Relaxed structures from a DFT study of Mo on Si's site paired with one Si vacancy in Mo3Si (Pm-3n)

They can include metastable forms and reference structures, such as a clean host or a free molecule. Learned potentials proposed many of the starting structures, and made any amorphous part.

A periodic cell (Mo97Si30), relaxed in r2SCAN:
127
Lattice="9.7678 9.7678 0 9.7678 0 9.7678 9.7678 0 -9.7678" pbc="T T T"
Mo 8.544 0.001 -7.326
Mo 12.238 2.442 -7.326
Mo 13.452 4.92 -7.327
Mo 15.886 4.851 -7.326
Si 17.092 7.304 -7.326
Mo 20.749 9.737 -7.326
Mo 9.736 2.442 -6.096
Mo 14.724 2.442 -6.109
Mo 14.657 7.336 -6.104
Mo 19.528 7.316 -6.104
Mo 7.319 1.217 -4.879
Mo 12.209 1.214 -4.851
Mo 12.21 3.67 -4.851
Mo 17.1 3.653 -4.904
Si 14.658 4.888 -4.883
Mo 12.209 6.105 -4.891
Mo 17.095 6.094 -4.884
Mo 17.091 8.541 -4.886
Mo 21.977 8.547 -4.891
Si 19.531 9.762 -4.879
Mo 9.77 2.442 -3.658
Mo 14.643 2.442 -3.674
Mo 14.654 7.327 -3.663
Mo 19.533 7.324 -3.662
Si 17.094 2.442 -2.462
Mo 13.433 9.762 -2.451
Mo 6.106 -0.001 -2.445
Mo 8.545 -0.001 -2.442
Mo 15.874 -0.001 -2.441
Si 7.326 2.442 -2.423
Si 12.209 2.442 -2.429
Mo 8.545 4.885 -2.442
Mo 10.987 4.889 -2.436
Mo 13.433 4.89 -2.434
Mo 15.874 4.885 -2.441
Mo 18.313 4.885 -2.443
Mo 20.755 4.889 -2.45
Si 12.209 7.326 -2.443
Si 17.093 7.326 -2.443
Si 21.977 7.326 -2.443
Mo 20.755 9.763 -2.436
Mo 23.201 9.762 -2.434
Mo 4.876 2.442 -1.211
Mo 9.772 2.442 -1.21
Mo 14.649 2.442 -1.226
Mo 19.538 2.442 -1.227
Mo 9.765 7.324 -1.223
Mo 14.654 7.325 -1.222
Mo 19.533 7.328 -1.223
Mo 24.422 7.327 -1.222
Si 9.767 0.007 0.003
Si 14.647 0.003 0.001
Mo 2.442 1.214 -0.034
Mo 7.332 1.231 0.019
Mo 12.209 1.222 0.002
Mo 17.087 1.217 -0.006
Mo 7.332 3.653 0.019
Mo 12.209 3.663 0.002
Mo 17.087 3.668 -0.006
Mo 21.977 3.671 -0.034
Si 4.891 4.888 -0.002
Si 9.768 4.878 0.004
Si 14.647 4.882 0.001
Si 19.532 4.89 -0.006
Mo 7.327 6.094 -0.001
Mo 12.209 6.106 0.006
Mo 17.091 6.112 0.001
Mo 21.977 6.105 0.006
Mo 12.209 8.547 0.006
Mo 21.977 8.547 0.006
Mo 26.859 8.541 0.001
Mo 17.095 8.559 -0.001
Si 14.658 9.764 -0.002
Mo 4.956 2.442 1.224
Mo 9.741 2.442 1.232
Mo 14.649 2.442 1.219
Mo 19.504 2.442 1.21
Mo 9.76 7.316 1.219
Mo 14.657 7.316 1.219
Mo 19.528 7.336 1.219
Mo 24.425 7.336 1.219
Mo 6.119 0.033 2.441
Mo 8.536 0.033 2.441
Mo 10.976 0.001 2.441
Mo 13.425 0.006 2.441
Mo 15.869 0.008 2.441
Si 12.184 2.442 2.441
Si 17.085 2.442 2.441
Mo 8.536 4.851 2.441
Mo 10.976 4.883 2.441
Mo 13.425 4.878 2.441
Mo 15.869 4.877 2.441
Mo 18.312 4.884 2.441
Mo 20.749 4.915 2.441
Si 12.208 7.313 2.441
Si 17.092 7.348 2.441
Si 21.976 7.339 2.441
Mo 13.452 9.732 2.441
Mo 9.741 2.442 3.65
Mo 14.649 2.442 3.663
Mo 14.657 7.316 3.664
Mo 19.528 7.336 3.664
Si 9.767 0.007 4.879
Si 14.647 0.002 4.882
Mo 7.332 1.231 4.864
Mo 12.209 1.222 4.881
Mo 12.209 3.662 4.881
Mo 17.087 3.668 4.889
Si 9.768 4.878 4.879
Si 14.647 4.882 4.882
Si 19.531 4.89 4.889
Mo 12.209 6.105 4.877
Mo 17.091 6.112 4.882
Mo 21.977 8.547 4.877
Mo 17.095 8.559 4.884
Si 14.658 9.764 4.885
Mo 9.772 2.442 6.092
Mo 14.649 2.442 6.108
Mo 14.654 7.325 6.105
Mo 19.533 7.328 6.105
Mo 8.545 -0.001 7.325
Si 12.209 2.442 7.311
Mo 13.433 4.891 7.317
Mo 15.874 4.885 7.323
Si 17.093 7.326 7.325
Mo 20.754 9.763 7.318
Si 19.531 9.762 9.762

A periodic cell (Mo97Si30), relaxed in r2SCAN:
127
Lattice="9.7678 9.7678 0 9.7678 0 9.7678 9.7678 0 -9.7678" pbc="T T T"
Mo 8.558 0.011 -7.354
Mo 12.206 2.44 -7.33
Mo 13.437 4.918 -7.33
Mo 15.87 4.878 -7.329
Si 17.097 7.328 -7.329
Mo 20.738 9.725 -7.345
Mo 9.73 2.442 -6.108
Mo 14.684 2.44 -6.1
Mo 14.658 7.334 -6.104
Mo 19.529 7.318 -6.115
Mo 7.318 1.218 -4.879
Mo 12.207 1.212 -4.85
Mo 12.206 3.671 -4.852
Mo 17.101 3.666 -4.879
Si 14.655 4.888 -4.882
Mo 12.208 6.105 -4.891
Mo 17.095 6.106 -4.884
Mo 17.091 8.547 -4.885
Mo 21.976 8.549 -4.893
Si 19.529 9.762 -4.901
Mo 9.772 2.441 -3.668
Mo 14.645 2.441 -3.666
Mo 14.653 7.329 -3.664
Mo 19.533 7.327 -3.669
Mo 20.752 4.891 -2.45
Mo 13.422 9.762 -2.452
Mo 8.544 0 -2.443
Si 7.323 2.444 -2.445
Si 12.21 2.445 -2.431
Si 17.094 2.441 -2.439
Mo 8.546 4.886 -2.441
Mo 10.984 4.892 -2.435
Mo 13.432 4.891 -2.436
Mo 15.872 4.886 -2.441
Mo 18.314 4.885 -2.446
Si 12.207 7.331 -2.442
Si 17.092 7.325 -2.445
Si 21.979 7.325 -2.446
Mo 15.868 9.766 -2.444
Mo 20.754 9.762 -2.436
Mo 23.205 9.762 -2.434
Mo 25.653 9.766 -2.441
Mo 4.877 2.441 -1.222
Mo 9.773 2.443 -1.223
Mo 14.645 2.442 -1.222
Mo 19.546 2.416 -1.211
Mo 14.652 7.324 -1.223
Mo 19.534 7.327 -1.225
Mo 24.421 7.329 -1.223
Mo 9.769 7.353 -1.21
Si 9.771 0.004 0.001
Si 14.671 0.003 0.001
Mo 2.424 1.203 -0.045
Mo 7.333 1.219 -0.008
Mo 12.21 1.222 -0.001
Mo 17.11 1.208 -0.009
Mo 7.335 3.671 -0.008
Mo 12.207 3.669 0
Mo 17.084 3.655 -0.008
Mo 21.976 3.661 -0.039
Si 9.77 4.904 0.001
Si 14.648 4.881 0.001
Si 19.529 4.869 -0.008
Mo 7.328 6.118 -0.004
Mo 12.209 6.116 0.002
Mo 17.093 6.101 -0.004
Mo 21.975 6.101 0.004
Mo 17.094 8.546 -0.002
Mo 21.978 8.546 0.004
Mo 12.183 8.559 0.009
Mo 26.888 8.56 0.001
Si 14.636 9.762 -0.008
Mo 4.919 2.441 1.209
Mo 9.768 2.443 1.22
Mo 14.649 2.442 1.218
Mo 19.492 2.425 1.201
Mo 9.76 7.343 1.205
Mo 14.657 7.32 1.216
Mo 19.529 7.334 1.217
Mo 24.427 7.335 1.215
Mo 6.101 0.006 2.439
Mo 8.546 0.007 2.441
Mo 10.989 0.002 2.441
Mo 13.436 0.003 2.438
Mo 15.884 0.004 2.44
Si 7.338 2.444 2.443
Si 12.21 2.443 2.441
Si 17.078 2.441 2.439
Mo 8.547 4.878 2.439
Mo 10.986 4.882 2.44
Mo 13.431 4.882 2.439
Mo 15.871 4.88 2.44
Mo 18.314 4.878 2.439
Mo 20.745 4.92 2.438
Si 12.208 7.311 2.438
Si 17.092 7.324 2.442
Si 21.98 7.339 2.441
Mo 13.429 9.732 2.439
Mo 9.769 2.44 3.667
Mo 14.648 2.441 3.662
Mo 14.658 7.32 3.664
Mo 19.529 7.337 3.669
Si 9.77 0.003 4.901
Si 14.648 0.003 4.879
Mo 7.333 1.217 4.89
Mo 12.209 1.22 4.88
Mo 12.208 3.665 4.88
Mo 17.086 3.666 4.889
Si 9.77 4.882 4.879
Si 14.648 4.881 4.879
Si 19.53 4.89 4.886
Mo 12.209 6.106 4.878
Mo 17.092 6.106 4.884
Mo 17.095 8.547 4.884
Mo 21.976 8.549 4.876
Si 14.655 9.763 4.888
Mo 9.771 2.442 6.114
Mo 14.647 2.442 6.103
Mo 14.653 7.325 6.104
Mo 19.533 7.329 6.116
Si 12.207 2.441 7.309
Mo 13.433 4.892 7.317
Mo 15.872 4.886 7.323
Si 17.097 7.33 7.328
Mo 20.742 9.761 7.341
Mo 8.559 0.003 7.35
Si 14.657 4.888 9.761

A periodic cell (Mo97Si30), relaxed in r2SCAN:
127
Lattice="9.7678 9.7678 0 9.7678 0 9.7678 9.7678 0 -9.7678" pbc="T T T"
Mo 12.086 2.426 -7.428
Mo 13.439 4.907 -7.335
Mo 15.871 4.881 -7.324
Si 17.088 7.32 -7.324
Mo 18.297 9.748 -7.276
Mo 20.756 9.688 -7.265
Mo 9.743 2.429 -6.296
Mo 14.666 2.443 -6.102
Mo 14.651 7.331 -6.104
Mo 19.529 7.302 -6.101
Si 9.756 0.012 -4.877
Mo 7.303 1.22 -4.89
Mo 12.225 1.22 -4.877
Mo 12.214 3.664 -4.893
Mo 17.103 3.666 -4.869
Si 14.652 4.886 -4.885
Mo 12.206 6.1 -4.897
Mo 17.092 6.104 -4.88
Mo 17.08 8.541 -4.874
Mo 21.987 8.543 -4.88
Mo 9.767 2.439 -3.778
Mo 14.646 2.444 -3.667
Mo 14.652 7.323 -3.666
Mo 19.534 7.33 -3.662
Mo 8.545 0.006 -2.45
Mo 10.988 0.004 -2.45
Si 7.345 2.442 -2.464
Si 12.189 2.443 -2.457
Mo 8.544 4.875 -2.461
Mo 10.989 4.879 -2.462
Mo 13.434 9.759 -2.451
Mo 6.105 0 -2.443
Mo 13.435 0.004 -2.436
Mo 15.878 0.004 -2.433
Si 17.11 2.455 -2.429
Mo 13.433 4.883 -2.444
Mo 15.872 4.888 -2.442
Mo 18.312 4.9 -2.428
Mo 20.758 4.908 -2.44
Si 12.212 7.319 -2.449
Si 17.096 7.328 -2.438
Si 21.977 7.333 -2.439
Mo 9.769 2.443 -1.255
Mo 4.908 2.449 -1.229
Mo 14.629 2.449 -1.224
Mo 9.767 7.312 -1.228
Mo 14.657 7.318 -1.226
Mo 19.537 7.329 -1.222
Mo 24.415 7.327 -1.226
Mo 19.549 2.467 -1.035
Mo 2.522 1.222 -0.065
Mo 21.998 3.681 -0.054
Si 9.769 0.015 -0.006
Si 14.639 0.001 0
Mo 7.334 1.227 -0.009
Mo 12.204 1.228 -0.006
Mo 17.047 1.237 -0.009
Mo 7.34 3.666 -0.009
Mo 12.197 3.663 -0.006
Mo 17.09 3.667 -0.009
Si 9.769 4.876 -0.013
Si 14.651 4.88 -0.001
Si 19.535 4.872 0.034
Mo 7.33 6.107 -0.006
Mo 12.207 6.1 -0.003
Mo 17.098 6.115 0.001
Mo 21.973 6.118 0.003
Mo 12.24 8.534 0.009
Mo 26.839 8.539 0.005
Mo 17.098 8.551 -0.003
Mo 21.973 8.558 0.001
Si 14.679 9.757 -0.006
Mo 19.552 0.124 0.097
Mo 4.921 2.449 1.218
Mo 9.767 2.444 1.219
Mo 14.632 2.448 1.219
Mo 9.761 7.29 1.219
Mo 14.667 7.311 1.219
Mo 19.53 7.347 1.219
Mo 24.418 7.328 1.219
Mo 6.11 0.003 2.441
Mo 8.547 0.013 2.444
Mo 10.982 0.007 2.444
Mo 13.42 0.005 2.437
Mo 15.86 0.006 2.434
Si 12.195 2.441 2.443
Si 17.107 2.443 2.404
Mo 8.544 4.87 2.447
Mo 10.983 4.877 2.446
Mo 13.427 4.88 2.441
Mo 15.863 4.88 2.437
Mo 18.311 4.888 2.447
Mo 20.741 4.931 2.447
Si 12.221 7.299 2.444
Si 17.098 7.327 2.439
Si 21.977 7.339 2.437
Mo 13.444 9.738 2.428
Si 7.334 2.441 2.45
Mo 9.767 2.441 3.693
Mo 14.649 2.441 3.659
Mo 14.66 7.321 3.664
Mo 19.529 7.349 3.662
Si 9.767 0.021 4.894
Si 14.645 0.001 4.877
Mo 7.331 1.221 4.899
Mo 12.207 1.222 4.888
Mo 12.204 3.665 4.888
Mo 17.078 3.666 4.865
Si 9.768 4.865 4.901
Si 14.65 4.882 4.876
Si 19.523 4.868 4.867
Mo 12.21 6.105 4.881
Mo 17.09 6.107 4.88
Mo 17.095 8.545 4.881
Mo 21.974 8.543 4.873
Si 14.658 9.766 4.887
Mo 14.648 2.444 6.099
Mo 14.655 7.326 6.103
Mo 19.534 7.332 6.104
Mo 9.771 2.443 6.215
Si 12.198 2.454 7.314
Mo 13.437 4.898 7.312
Mo 15.874 4.886 7.318
Si 17.093 7.326 7.323
Mo 18.314 9.764 7.33
Mo 20.758 9.753 7.315
Si 14.659 4.89 9.761

A periodic cell (Mo97Si30), relaxed in r2SCAN:
127
Lattice="9.7678 9.7678 0 9.7678 0 9.7678 9.7678 0 -9.7678" pbc="T T T"
Mo 12.19 2.44 -7.355
Mo 8.543 0.004 -7.328
Mo 13.439 4.918 -7.326
Mo 15.872 4.875 -7.322
Si 17.09 7.323 -7.325
Mo 20.753 9.729 -7.327
Mo 9.739 2.446 -6.206
Mo 14.691 2.446 -6.09
Mo 14.659 7.33 -6.104
Mo 19.528 7.318 -6.109
Si 9.762 0.013 -4.895
Mo 7.321 1.22 -4.89
Mo 12.211 1.218 -4.857
Mo 12.207 3.67 -4.862
Mo 17.094 3.669 -4.854
Si 14.655 4.887 -4.879
Mo 12.208 6.102 -4.896
Mo 17.096 6.105 -4.88
Mo 17.093 8.545 -4.882
Mo 21.975 8.549 -4.886
Mo 9.767 2.441 -3.699
Mo 14.641 2.44 -3.66
Mo 14.656 7.326 -3.666
Mo 19.534 7.338 -3.665
Mo 8.546 4.88 -2.451
Mo 18.316 4.887 -2.451
Mo 20.751 4.89 -2.457
Mo 6.112 0 -2.445
Mo 8.547 0.004 -2.446
Mo 15.862 0.001 -2.433
Si 7.34 2.441 -2.444
Si 12.191 2.443 -2.436
Si 17.11 2.443 -2.415
Mo 10.984 4.887 -2.445
Mo 13.43 4.889 -2.437
Mo 15.865 4.885 -2.439
Si 12.216 7.321 -2.448
Si 17.097 7.324 -2.441
Si 21.972 7.323 -2.44
Mo 13.441 9.762 -2.445
Mo 20.75 9.765 -2.439
Mo 23.19 9.764 -2.433
Mo 4.899 2.449 -1.221
Mo 9.773 2.442 -1.217
Mo 14.622 2.448 -1.219
Mo 9.765 7.301 -1.229
Mo 14.66 7.318 -1.227
Mo 19.533 7.332 -1.228
Mo 24.411 7.322 -1.227
Mo 19.54 0.113 -0.087
Si 19.53 4.864 -0.053
Si 9.769 0.012 0.008
Mo 2.497 1.227 -0.037
Mo 7.337 1.223 -0.001
Mo 12.2 1.226 0.005
Mo 17.032 1.232 -0.001
Mo 7.344 3.665 -0.001
Mo 12.195 3.661 0.008
Mo 17.075 3.668 0.004
Mo 21.985 3.677 -0.034
Si 4.894 4.888 -0.006
Si 9.769 4.876 0.011
Si 14.645 4.88 0.001
Mo 7.332 6.106 0.003
Mo 12.206 6.103 0.009
Mo 17.094 6.112 -0.005
Mo 21.973 6.115 0
Mo 12.24 8.533 -0.006
Mo 17.097 8.549 -0.001
Mo 26.83 8.537 -0.012
Mo 21.971 8.552 0.006
Si 14.674 9.76 -0.008
Si 24.4 9.767 0.001
Mo 19.493 2.467 1.003
Mo 4.933 2.449 1.219
Mo 14.626 2.447 1.224
Mo 9.76 7.301 1.22
Mo 14.662 7.314 1.218
Mo 19.529 7.332 1.214
Mo 24.42 7.328 1.218
Mo 9.768 2.443 1.253
Mo 6.105 0.007 2.439
Mo 8.546 0.011 2.45
Mo 13.43 0.007 2.436
Mo 15.871 0.006 2.434
Si 17.09 2.453 2.427
Mo 13.429 4.878 2.445
Mo 15.869 4.884 2.441
Mo 18.31 4.893 2.427
Mo 20.752 4.929 2.421
Si 12.211 7.309 2.444
Si 17.094 7.328 2.437
Si 21.977 7.341 2.438
Mo 13.439 9.733 2.434
Mo 10.987 0.008 2.453
Si 7.354 2.44 2.463
Si 12.186 2.441 2.464
Mo 8.545 4.866 2.462
Mo 10.987 4.87 2.461
Mo 14.649 2.443 3.666
Mo 14.655 7.318 3.663
Mo 19.528 7.341 3.659
Mo 9.767 2.438 3.786
Si 9.769 0.022 4.879
Si 14.653 0.001 4.877
Mo 7.314 1.217 4.902
Mo 12.226 1.219 4.892
Mo 12.216 3.667 4.906
Mo 17.09 3.667 4.879
Si 9.771 4.858 4.903
Si 14.648 4.882 4.881
Si 19.531 4.875 4.863
Mo 12.208 6.106 4.883
Mo 17.09 6.104 4.88
Mo 17.085 8.541 4.874
Mo 21.985 8.541 4.869
Si 14.65 9.763 4.888
Mo 14.654 2.442 6.105
Mo 14.648 7.325 6.102
Mo 19.534 7.318 6.101
Mo 9.769 2.426 6.302
Si 12.189 2.44 7.335
Mo 13.439 4.889 7.32
Mo 15.876 4.884 7.322
Si 17.087 7.322 7.321
Mo 20.761 9.743 7.269
Mo 18.302 9.751 7.276

A periodic cell (Mo97Si30), relaxed in r2SCAN:
127
Lattice="9.7678 9.7678 0 9.7678 0 9.7678 9.7678 0 -9.7678" pbc="T T T"
Mo 12.079 2.432 -7.424
Mo 8.518 0.009 -7.298
Mo 13.444 4.902 -7.333
Mo 15.877 4.881 -7.324
Si 17.092 7.335 -7.322
Mo 20.762 9.699 -7.285
Mo 9.776 2.437 -6.127
Mo 14.667 2.443 -6.103
Mo 14.656 7.333 -6.108
Mo 19.53 7.314 -6.102
Si 9.762 0.009 -4.882
Mo 7.314 1.23 -4.905
Mo 12.229 1.221 -4.863
Mo 12.222 3.667 -4.876
Mo 17.106 3.666 -4.873
Si 14.658 4.888 -4.885
Mo 12.214 6.101 -4.893
Mo 17.099 6.109 -4.884
Mo 21.989 8.548 -4.883
Mo 17.09 8.556 -4.877
Mo 9.775 2.439 -3.678
Mo 14.655 2.444 -3.665
Mo 14.657 7.327 -3.668
Mo 19.538 7.333 -3.663
Si 7.339 2.442 -2.469
Mo 8.549 4.875 -2.456
Mo 10.994 4.881 -2.454
Mo 20.763 4.904 -2.455
Si 12.216 7.325 -2.451
Mo 13.437 9.762 -2.455
Mo 6.112 0.002 -2.443
Mo 8.55 0.006 -2.445
Mo 10.992 0.004 -2.444
Si 12.208 2.444 -2.443
Si 17.108 2.453 -2.426
Mo 13.436 4.888 -2.442
Mo 15.874 4.893 -2.45
Mo 18.316 4.897 -2.44
Si 17.101 7.332 -2.442
Si 21.981 7.333 -2.442
Mo 23.204 9.767 -2.437
Mo 25.644 9.764 -2.45
Mo 9.773 2.442 -1.223
Mo 4.909 2.45 -1.234
Mo 14.631 2.45 -1.218
Mo 9.768 7.306 -1.227
Mo 14.663 7.32 -1.228
Mo 19.539 7.331 -1.224
Mo 24.421 7.324 -1.23
Mo 19.563 2.489 -1.108
Mo 2.525 1.219 -0.06
Mo 21.996 3.682 -0.05
Si 9.774 0.01 -0.001
Mo 7.336 1.225 -0.005
Mo 12.209 1.228 -0.001
Mo 17 1.216 -0.026
Mo 7.342 3.667 -0.005
Mo 12.206 3.665 0
Mo 17.076 3.672 -0.006
Si 9.775 4.876 -0.009
Si 14.656 4.882 -0.004
Si 19.551 4.893 0.004
Mo 7.335 6.107 -0.002
Mo 12.21 6.105 0
Mo 17.1 6.113 -0.002
Mo 21.98 6.118 -0.001
Mo 12.247 8.537 0.001
Mo 17.105 8.55 -0.001
Mo 26.841 8.537 -0.005
Mo 21.973 8.554 0.003
Si 14.68 9.761 -0.011
Si 24.4 9.763 -0.004
Mo 19.555 0.091 0.055
Mo 9.772 2.445 1.229
Mo 14.658 2.449 1.227
Mo 4.926 2.45 1.216
Mo 9.764 7.287 1.222
Mo 14.669 7.314 1.217
Mo 19.536 7.34 1.22
Mo 24.422 7.326 1.217
Si 18.893 2.388 1.342
Mo 6.112 0 2.437
Mo 8.553 0.008 2.442
Mo 10.992 0.004 2.443
Mo 13.437 0.005 2.435
Mo 15.871 0.027 2.435
Si 12.227 2.44 2.444
Mo 18.297 4.837 2.421
Mo 8.55 4.87 2.447
Mo 10.995 4.876 2.446
Mo 13.444 4.88 2.439
Mo 15.876 4.856 2.435
Mo 20.754 4.936 2.44
Si 12.221 7.307 2.443
Si 17.104 7.307 2.435
Si 21.982 7.336 2.437
Mo 13.445 9.747 2.431
Si 7.334 2.439 2.455
Mo 14.683 2.439 3.647
Mo 9.773 2.438 3.68
Mo 14.665 7.32 3.659
Mo 19.529 7.333 3.661
Mo 17.091 3.651 4.848
Si 9.772 0.009 4.883
Si 14.653 0.004 4.876
Mo 7.333 1.218 4.895
Mo 12.214 1.223 4.88
Mo 12.211 3.665 4.883
Si 9.773 4.873 4.89
Si 14.658 4.877 4.873
Si 19.533 4.876 4.87
Mo 12.215 6.106 4.877
Mo 17.099 6.09 4.873
Mo 17.097 8.536 4.872
Mo 21.982 8.542 4.868
Si 14.661 9.764 4.884
Mo 14.653 2.444 6.087
Mo 14.657 7.322 6.099
Mo 19.538 7.329 6.107
Mo 9.778 2.441 6.163
Mo 8.541 0 7.312
Si 12.215 2.451 7.31
Mo 13.441 4.895 7.31
Mo 15.881 4.882 7.318
Si 17.095 7.322 7.314
Mo 20.763 9.76 7.296
Si 14.661 4.889 9.758

A periodic cell (Mo97Si30), relaxed in r2SCAN:
127
Lattice="9.7678 9.7678 0 9.7678 0 9.7678 9.7678 0 -9.7678" pbc="T T T"
Mo 12.165 2.436 -7.289
Mo 13.45 4.912 -7.329
Mo 15.874 4.879 -7.333
Si 17.089 7.313 -7.325
Mo 18.302 9.745 -7.297
Mo 20.768 9.745 -7.297
Mo 14.695 2.444 -6.097
Mo 14.648 7.328 -6.103
Mo 19.535 7.301 -6.106
Si 9.767 0.014 -4.89
Mo 12.218 3.663 -4.856
Mo 17.107 3.666 -4.878
Si 9.767 4.868 -4.901
Si 14.653 4.884 -4.888
Mo 12.203 6.103 -4.907
Mo 17.094 6.102 -4.89
Mo 17.09 8.543 -4.889
Mo 21.98 8.543 -4.889
Mo 7.311 1.221 -4.841
Mo 12.224 1.221 -4.841
Mo 9.767 2.437 -3.837
Mo 14.662 2.443 -3.667
Mo 14.652 7.324 -3.665
Mo 19.535 7.328 -3.669
Mo 8.541 4.896 -2.465
Mo 10.993 4.896 -2.465
Si 12.213 7.324 -2.455
Mo 18.312 9.752 -2.454
Mo 20.759 9.752 -2.454
Si 7.346 2.442 -2.447
Si 12.188 2.442 -2.447
Si 17.106 2.451 -2.439
Mo 13.434 4.89 -2.441
Mo 15.871 4.891 -2.45
Mo 18.312 4.902 -2.449
Mo 20.759 4.902 -2.449
Si 17.093 7.331 -2.444
Si 21.977 7.331 -2.444
Mo 13.427 9.766 -2.446
Mo 15.867 9.763 -2.434
Mo 23.203 9.763 -2.434
Mo 25.643 9.766 -2.446
Mo 9.767 2.44 -1.343
Mo 4.898 2.449 -1.223
Mo 14.637 2.449 -1.223
Mo 9.767 7.297 -1.238
Mo 14.655 7.322 -1.227
Mo 19.535 7.335 -1.232
Mo 24.415 7.322 -1.227
Mo 19.535 2.486 -1.091
Si 4.899 0.002 -0.004
Si 9.767 0.023 -0.018
Si 14.636 0.002 -0.004
Mo 19.535 0.082 0.035
Mo 2.489 1.225 -0.017
Mo 7.342 1.222 -0.021
Mo 12.193 1.222 -0.021
Mo 17.046 1.225 -0.017
Mo 7.347 3.668 -0.021
Mo 12.187 3.668 -0.021
Mo 17.1 3.668 -0.022
Mo 21.97 3.668 -0.022
Si 9.767 4.862 -0.027
Si 14.653 4.88 -0.006
Si 19.535 4.908 -0.014
Mo 7.332 6.108 -0.002
Mo 12.203 6.108 -0.002
Mo 17.099 6.111 -0.001
Mo 21.972 6.111 -0.001
Mo 12.235 8.539 0.001
Mo 17.102 8.549 0.001
Mo 21.968 8.549 0.002
Mo 26.835 8.539 0.001
Mo 9.767 2.445 1.198
Mo 4.932 2.453 1.216
Mo 14.602 2.453 1.216
Mo 9.767 7.283 1.213
Mo 14.659 7.321 1.215
Mo 19.535 7.34 1.213
Mo 24.411 7.321 1.215
Si 19.535 2.367 1.602
Mo 6.112 0.007 2.431
Mo 8.553 0.005 2.434
Mo 10.982 0.005 2.434
Mo 13.423 0.007 2.431
Si 7.347 2.44 2.432
Si 12.187 2.44 2.432
Mo 8.551 4.874 2.438
Mo 10.984 4.874 2.438
Mo 13.428 4.879 2.435
Mo 15.852 4.912 2.439
Mo 18.318 4.873 2.424
Mo 20.753 4.872 2.424
Si 12.214 7.313 2.443
Si 17.098 7.329 2.434
Si 21.972 7.329 2.434
Mo 13.451 9.744 2.441
Mo 25.62 9.744 2.441
Mo 17.137 2.436 2.479
Mo 9.767 2.436 3.655
Mo 14.607 2.444 3.671
Mo 14.655 7.328 3.665
Mo 19.535 7.343 3.658
Si 4.89 0.001 4.884
Si 9.767 0.019 4.876
Si 14.645 0.001 4.884
Mo 7.334 1.22 4.888
Mo 12.201 1.22 4.888
Mo 12.196 3.666 4.89
Mo 17.084 3.663 4.912
Si 9.767 4.863 4.883
Si 14.65 4.884 4.88
Mo 12.208 6.102 4.878
Mo 17.1 6.103 4.861
Mo 17.093 8.545 4.868
Mo 21.977 8.545 4.868
Mo 14.64 2.443 6.101
Mo 14.651 7.324 6.103
Mo 19.535 7.334 6.1
Mo 9.767 2.446 6.17
Si 12.196 2.451 7.329
Mo 13.431 4.891 7.318
Mo 15.868 4.89 7.327
Si 17.09 7.324 7.312
Mo 18.309 9.759 7.299
Mo 20.761 9.759 7.299
Si 14.65 4.88 9.762
